Relaxed surfaces of Pr2Ni2I (P63/mmc)

Miller indices refer to the conventional cell with roughly a = 4.1 Å, c = 17.5 Å. A slab's termination, or an adsorbate's site, needn't be the most stable one. Unless it was free, the lattice is the bulk crystal's, which may come from another functional.

A (0001) slab (2 I, 4 Ni and 4 Pr atoms), relaxed in RPBE with the first 5 atoms held:
10
Lattice="4.1571 0 0 -2.0786 3.6002 0 0 0 30.8131" pbc="T T F"
Ni 2.079 1.2 12.235
Ni 0 2.4 12.259
Pr 0 0 14.099
I 2.079 1.2 16.714
Pr 0 0 19.328
I 0 2.4 8.008
Pr 0 0 10.264
Ni 2.079 1.2 21.22
Ni 0 2.4 21.214
Pr 0 0 22.958

A (0001) slab with O added as an adsorbate (6 I, 12 Ni, 1 O and 12 Pr atoms), relaxed in RPBE with the first 21 atoms held:
31
Lattice="0 7.2004 0 -6.2357 3.6002 0 0 0 30.8131" pbc="T T F"
I -4.157 2.4 6.758
I 0 2.4 6.758
I -2.079 6 6.758
Pr 0 0 9.014
Pr -2.079 3.6 9.014
Pr -4.157 7.2 9.014
Ni -2.079 1.2 10.985
Ni -4.157 2.4 11.009
Ni 0 2.4 11.009
Ni -4.157 4.8 10.985
Ni 0 4.8 10.985
Ni -2.079 6 11.009
Pr 0 0 12.849
Pr -2.079 3.6 12.849
Pr -4.157 7.2 12.849
I -2.079 1.2 15.464
I -4.157 4.8 15.464
I 0 4.8 15.464
Pr 0 0 18.078
Pr -2.079 3.6 18.078
Pr -4.157 7.2 18.078
Ni -2.079 6 19.657
Ni -2.079 1.234 19.91
Ni -4.187 4.783 19.91
Ni -6.206 8.383 19.91
Ni -4.158 2.4 19.98
Ni 0 2.4 19.98
Pr -2.079 3.838 21.806
Pr -3.952 7.081 21.806
Pr -0.206 7.081 21.806
O -2.079 6 22.727

A (0001) slab with CO added as an adsorbate (1 C, 6 I, 12 Ni, 1 O and 12 Pr atoms), relaxed in RPBE with the first 21 atoms held:
32
Lattice="0 7.2004 0 -6.2357 3.6002 0 0 0 30.8131" pbc="T T F"
I -4.157 2.4 6.758
I 0 2.4 6.758
I -2.079 6 6.758
Pr 0 0 9.014
Pr -2.079 3.6 9.014
Pr -4.157 7.2 9.014
Ni -2.079 1.2 10.985
Ni -4.157 2.4 11.009
Ni 0 2.4 11.009
Ni -4.157 4.8 10.985
Ni 0 4.8 10.985
Ni -2.079 6 11.009
Pr 0 0 12.849
Pr -2.079 3.6 12.849
Pr -4.157 7.2 12.849
I -2.079 1.2 15.464
I -4.157 4.8 15.464
I 0 4.8 15.464
Pr 0 0 18.078
Pr -2.079 3.6 18.078
Pr -4.157 7.2 18.078
Ni -2.071 1.204 19.831
Ni -4.181 2.445 19.847
Ni -2.052 5.957 19.847
Ni -6.204 6.019 19.876
Ni -4.147 4.827 19.957
Ni -6.208 8.396 19.957
Pr -0.089 0.093 21.82
Pr -2.042 3.477 21.82
Pr -3.955 7.317 21.851
C -2.14 8.365 23.042
O -1.074 1.78 23.463

A (0001) slab with CO added as an adsorbate (1 C, 6 I, 12 Ni, 1 O and 12 Pr atoms), relaxed in RPBE with the first 21 atoms held:
32
Lattice="0 7.2004 0 -6.2357 3.6002 0 0 0 30.8131" pbc="T T F"
I -4.157 2.4 6.758
I 0 2.4 6.758
I -2.079 6 6.758
Pr 0 0 9.014
Pr -2.079 3.6 9.014
Pr -4.157 7.2 9.014
Ni -2.079 1.2 10.985
Ni -4.157 2.4 11.009
Ni 0 2.4 11.009
Ni -4.157 4.8 10.985
Ni 0 4.8 10.985
Ni -2.079 6 11.009
Pr 0 0 12.849
Pr -2.079 3.6 12.849
Pr -4.157 7.2 12.849
I -2.079 1.2 15.464
I -4.157 4.8 15.464
I 0 4.8 15.464
Pr 0 0 18.078
Pr -2.079 3.6 18.078
Pr -4.157 7.2 18.078
Ni -2.084 5.997 19.819
Ni -2.092 1.246 19.856
Ni -0.004 2.386 19.949
Ni -4.186 4.783 19.884
Ni -6.202 8.366 19.856
Ni -4.172 9.604 19.949
Pr -2.103 3.735 21.819
Pr -4.052 7.112 21.819
Pr -0.191 7.09 21.853
C -2.004 6.044 23.045
O -3.069 5.429 23.469

A (0001) slab with C added as an adsorbate (1 C, 6 I, 12 Ni and 12 Pr atoms), relaxed in RPBE with the first 21 atoms held:
31
Lattice="0 7.2004 0 -6.2357 3.6002 0 0 0 30.8131" pbc="T T F"
I -4.157 2.4 6.758
I 0 2.4 6.758
I -2.079 6 6.758
Pr 0 0 9.014
Pr -2.079 3.6 9.014
Pr -4.157 7.2 9.014
Ni -2.079 1.2 10.985
Ni -4.157 2.4 11.009
Ni 0 2.4 11.009
Ni -4.157 4.8 10.985
Ni 0 4.8 10.985
Ni -2.079 6 11.009
Pr 0 0 12.849
Pr -2.079 3.6 12.849
Pr -4.157 7.2 12.849
I -2.079 1.2 15.464
I -4.157 4.8 15.464
I 0 4.8 15.464
Pr 0 0 18.078
Pr -2.079 3.6 18.078
Pr -4.157 7.2 18.078
Ni -2.064 1.216 19.858
Ni -4.139 2.395 19.86
Ni -4.164 4.78 19.858
Ni -6.222 5.987 19.86
Ni -2.094 6.009 19.882
Ni -6.186 8.372 20.031
C -1.098 5.434 21.307
Pr -4.075 7.153 21.64
Pr -2.195 3.405 21.855
Pr -6.125 3.798 21.855

A (0001) slab with C added as an adsorbate (1 C, 6 I, 12 Ni and 12 Pr atoms), relaxed in RPBE with the first 21 atoms held:
31
Lattice="0 7.2004 0 -6.2357 3.6002 0 0 0 30.8131" pbc="T T F"
I -4.157 2.4 6.758
I 0 2.4 6.758
I -2.079 6 6.758
Pr 0 0 9.014
Pr -2.079 3.6 9.014
Pr -4.157 7.2 9.014
Ni -2.079 1.2 10.985
Ni -4.157 2.4 11.009
Ni 0 2.4 11.009
Ni -4.157 4.8 10.985
Ni 0 4.8 10.985
Ni -2.079 6 11.009
Pr 0 0 12.849
Pr -2.079 3.6 12.849
Pr -4.157 7.2 12.849
I -2.079 1.2 15.464
I -4.157 4.8 15.464
I 0 4.8 15.464
Pr 0 0 18.078
Pr -2.079 3.6 18.078
Pr -4.157 7.2 18.078
Ni -2.043 1.179 19.802
Ni -4.157 4.842 19.802
Ni -0.036 4.779 19.802
Ni -4.157 2.4 19.875
Ni 0 2.4 19.963
Ni -2.079 6 19.963
C -4.157 2.4 21.809
Pr -6.228 3.596 21.808
Pr -2.086 3.596 21.808
Pr -4.157 7.209 21.808
